Relaxed structures: SrRh2B2N

In SrRh2B2N, every Rh atom was replaced by Ni or Ga. Each began in the structure of SrRh2B2N, and the atoms and the lattice relaxed within its symmetry.

SrRh2B2N (I4/mmm), relaxed in AM05 (VASP):
{"group": "I4/mmm", "cell": {"a": 3.814, "c": 10.17}, "sites": [["B", "4e", 0, 0, 0.3587], ["N", "2b", 0, 0, 0.5], ["Rh", "4d", 0, 0.5, 0.25], ["Sr", "2a", 0, 0, 0]]}

SrRh2B2N (I4/mmm), relaxed in TM (VASP):
{"group": "I4/mmm", "cell": {"a": 3.838, "c": 10.164}, "sites": [["B", "4e", 0, 0, 0.3588], ["N", "2b", 0, 0, 0.5], ["Rh", "4d", 0, 0.5, 0.25], ["Sr", "2a", 0, 0, 0]]}

SrRh2B2N (I4/mmm), relaxed in MS2 (VASP):
{"group": "I4/mmm", "cell": {"a": 3.831, "c": 10.191}, "sites": [["B", "4e", 0, 0, 0.3599], ["N", "2b", 0, 0, 0.5], ["Rh", "4d", 0, 0.5, 0.25], ["Sr", "2a", 0, 0, 0]]}

SrRh2B2N (I4/mmm), relaxed in HSE06 (our DFT code):
{"group": "I4/mmm", "cell": {"a": 3.853, "c": 10.026}, "sites": [["B", "4e", 0, 0, 0.3576], ["N", "2b", 0, 0, 0.5], ["Rh", "4d", 0, 0.5, 0.25], ["Sr", "2a", 0, 0, 0]]}

SrNi2B2N (I4/mmm), relaxed in PBEsol (our DFT code) (doubtful: two programs disagree under PBEsol):
{"group": "I4/mmm", "cell": {"a": 3.607, "c": 10.128}, "sites": [["B", "4e", 0, 0, 0.3587], ["N", "2b", 0, 0, 0.5], ["Ni", "4d", 0, 0.5, 0.25], ["Sr", "2a", 0, 0, 0]]}

SrNi2B2N (I4/mmm), relaxed in AM05 (VASP):
{"group": "I4/mmm", "cell": {"a": 3.633, "c": 9.993}, "sites": [["B", "4e", 0, 0, 0.3566], ["N", "2b", 0, 0, 0.5], ["Ni", "4d", 0, 0.5, 0.25], ["Sr", "2a", 0, 0, 0]]}

SrNi2B2N (I4/mmm), relaxed in TM (VASP):
{"group": "I4/mmm", "cell": {"a": 3.616, "c": 10.186}, "sites": [["B", "4e", 0, 0, 0.3597], ["N", "2b", 0, 0, 0.5], ["Ni", "4d", 0, 0.5, 0.25], ["Sr", "2a", 0, 0, 0]]}

SrNi2B2N (I4/mmm), relaxed in MS2 (VASP):
{"group": "I4/mmm", "cell": {"a": 3.608, "c": 10.301}, "sites": [["B", "4e", 0, 0, 0.3624], ["N", "2b", 0, 0, 0.5], ["Ni", "4d", 0, 0.5, 0.25], ["Sr", "2a", 0, 0, 0]]}

SrNi2B2N (I4/mmm), relaxed in HSE06 (our DFT code):
{"group": "I4/mmm", "cell": {"a": 3.628, "c": 10.194}, "sites": [["B", "4e", 0, 0, 0.3613], ["N", "2b", 0, 0, 0.5], ["Ni", "4d", 0, 0.5, 0.25], ["Sr", "2a", 0, 0, 0]]}

SrGa2B2N (I4/mmm), relaxed in PBEsol (our DFT code):
{"group": "I4/mmm", "cell": {"a": 3.793, "c": 11.048}, "sites": [["B", "4e", 0, 0, 0.372], ["Ga", "4d", 0, 0.5, 0.25], ["N", "2b", 0, 0, 0.5], ["Sr", "2a", 0, 0, 0]]}

SrGa2B2N (I4/mmm), relaxed in AM05 (VASP):
{"group": "I4/mmm", "cell": {"a": 3.797, "c": 11.05}, "sites": [["B", "4e", 0, 0, 0.3719], ["Ga", "4d", 0, 0.5, 0.25], ["N", "2b", 0, 0, 0.5], ["Sr", "2a", 0, 0, 0]]}

SrGa2B2N (I4/mmm), relaxed in TM (VASP):
{"group": "I4/mmm", "cell": {"a": 3.791, "c": 11.051}, "sites": [["B", "4e", 0, 0, 0.3718], ["Ga", "4d", 0, 0.5, 0.25], ["N", "2b", 0, 0, 0.5], ["Sr", "2a", 0, 0, 0]]}

SrGa2B2N (I4/mmm), relaxed in MS2 (VASP):
{"group": "I4/mmm", "cell": {"a": 3.816, "c": 11.056}, "sites": [["B", "4e", 0, 0, 0.3723], ["Ga", "4d", 0, 0.5, 0.25], ["N", "2b", 0, 0, 0.5], ["Sr", "2a", 0, 0, 0]]}

SrGa2B2N (I4/mmm), relaxed in HSE06 (our DFT code):
{"group": "I4/mmm", "cell": {"a": 3.819, "c": 11.114}, "sites": [["B", "4e", 0, 0, 0.3731], ["Ga", "4d", 0, 0.5, 0.25], ["N", "2b", 0, 0, 0.5], ["Sr", "2a", 0, 0, 0]]}

SrNi2B2N (I4/mmm), held on the lattice of SrRh2B2N, relaxed in r2SCAN (our DFT code):
{"group": "I4/mmm", "cell": {"a": 3.851, "c": 10.151}, "sites": [["B", "4e", 0, 0, 0.3583], ["N", "2b", 0, 0, 0.5], ["Ni", "4d", 0, 0.5, 0.25], ["Sr", "2a", 0, 0, 0]]}

SrNi2B2N (I4/mmm), held on the lattice of SrRh2B2N, relaxed in PBEsol (our DFT code):
{"group": "I4/mmm", "cell": {"a": 3.815, "c": 10.162}, "sites": [["B", "4e", 0, 0, 0.358], ["N", "2b", 0, 0, 0.5], ["Ni", "4d", 0, 0.5, 0.25], ["Sr", "2a", 0, 0, 0]]}

SrNi2B2N (I4/mmm), held on the lattice of SrRh2B2N, relaxed in AM05 (VASP):
{"group": "I4/mmm", "cell": {"a": 3.814, "c": 10.17}, "sites": [["B", "4e", 0, 0, 0.3579], ["N", "2b", 0, 0, 0.5], ["Ni", "4d", 0, 0.5, 0.25], ["Sr", "2a", 0, 0, 0]]}

SrNi2B2N (I4/mmm), held on the lattice of SrRh2B2N, relaxed in TM (VASP):
{"group": "I4/mmm", "cell": {"a": 3.838, "c": 10.166}, "sites": [["B", "4e", 0, 0, 0.3581], ["N", "2b", 0, 0, 0.5], ["Ni", "4d", 0, 0.5, 0.25], ["Sr", "2a", 0, 0, 0]]}

SrNi2B2N (I4/mmm), held on the lattice of SrRh2B2N, relaxed in MS2 (VASP):
{"group": "I4/mmm", "cell": {"a": 3.831, "c": 10.19}, "sites": [["B", "4e", 0, 0, 0.3605], ["N", "2b", 0, 0, 0.5], ["Ni", "4d", 0, 0.5, 0.25], ["Sr", "2a", 0, 0, 0]]}

SrNi2B2N (I4/mmm), held on the lattice of SrRh2B2N, relaxed in HSE06 (our DFT code):
{"group": "I4/mmm", "cell": {"a": 3.853, "c": 10.026}, "sites": [["B", "4e", 0, 0, 0.3565], ["N", "2b", 0, 0, 0.5], ["Ni", "4d", 0, 0.5, 0.25], ["Sr", "2a", 0, 0, 0]]}
